Relaxed structures: In0.5Ga0.5As0.9375P0.0625/In0.625Al0.375As0.25P0.75 on InP(001)

Each layer is strained to the substrate's lattice, and an alloy is one quasirandom cell.

A superlattice of the two layers (Al7As30Ga10In31P18), relaxed in r2SCAN:
96
Lattice="8.3226 0 0 0 8.3226 0 0 0 34.3986" pbc="T T T"
Ga 4.155 4.194 0.719
In 4.141 8.299 0.716
In 0.013 4.187 0.874
In 0.032 8.294 0.852
As 6.097 4.168 2.195
As 6.208 0.005 2.292
As 2.232 4.251 2.258
As 2.128 8.227 2.38
Ga 2.145 6.199 3.746
In 2.148 2.116 3.779
In 6.171 2.119 3.79
In 6.189 6.213 3.783
As 0.118 6.136 5.128
As 0.002 2.191 5.247
As 4.05 6.24 5.285
As 4.156 2.074 5.433
Ga 0.042 4.2 6.622
In 0.038 8.29 6.626
Ga 4.128 4.205 6.677
Ga 4.12 8.27 6.694
As 6.258 4.274 7.935
As 2.072 4.172 8.045
As 6.152 8.207 8.041
As 2.169 8.317 8.152
Ga 2.114 2.116 9.422
In 6.203 2.113 9.417
Ga 2.062 6.212 9.444
Ga 6.256 6.205 9.432
P 8.321 6.238 10.661
As 0.107 2.072 10.78
As 4.156 6.144 10.792
As 4.046 2.183 10.915
In 0.039 4.237 12.214
In 0.041 8.234 12.224
Ga 4.11 4.21 12.289
In 4.12 8.282 12.314
As 6.16 4.171 13.612
As 2.148 4.28 13.767
As 6.277 8.318 13.756
As 2.042 8.197 13.887
In 2.053 2.111 15.244
In 6.265 2.135 15.224
In 6.255 6.192 15.239
Ga 2.068 6.201 15.29
As 4.168 2.085 16.74
As 0.082 6.116 16.741
As 4.079 6.228 16.664
As 8.313 2.201 16.835
In 4.188 8.294 18.226
In 8.296 8.294 18.21
Al 0.017 4.186 18.261
In 4.14 4.182 18.256
P 1.973 4.182 19.62
P 6.345 4.2 19.565
As 2.084 8.299 19.735
P 6.239 8.287 19.701
In 6.24 2.127 21.042
In 2.082 2.155 21.135
In 6.242 6.192 21.146
In 2.08 6.162 21.21
P 4.187 2.209 22.534
As 8.294 2.09 22.643
P 4.181 6.116 22.642
As 8.3 6.228 22.76
In 4.202 0.041 23.906
Al 4.176 4.118 23.935
Al 8.271 0.042 23.984
Al 8.311 4.113 24.013
P 2.092 4.052 25.196
P 6.233 4.052 25.204
As 1.983 0.102 25.322
P 6.337 0.105 25.329
Al 6.274 2.127 26.601
Al 2.055 2.163 26.643
In 2.045 6.161 26.645
In 6.283 6.196 26.6
P 4.178 2.107 27.788
P 8.31 2.216 27.933
P 4.179 6.233 27.98
P 8.306 6.128 28.128
In 4.205 0.06 29.293
In 4.181 4.116 29.348
In 8.282 0.057 29.366
Al 8.307 4.123 29.396
P 1.998 4.129 30.685
P 6.329 4.121 30.73
As 2.117 0.025 30.819
P 6.208 0.035 30.832
In 2.121 6.152 32.214
In 6.199 6.204 32.189
In 6.197 2.118 32.289
In 2.124 2.167 32.278
P 4.166 6.125 33.723
As 8.316 6.232 33.69
As 0.012 2.088 33.767
P 4.148 2.202 33.802
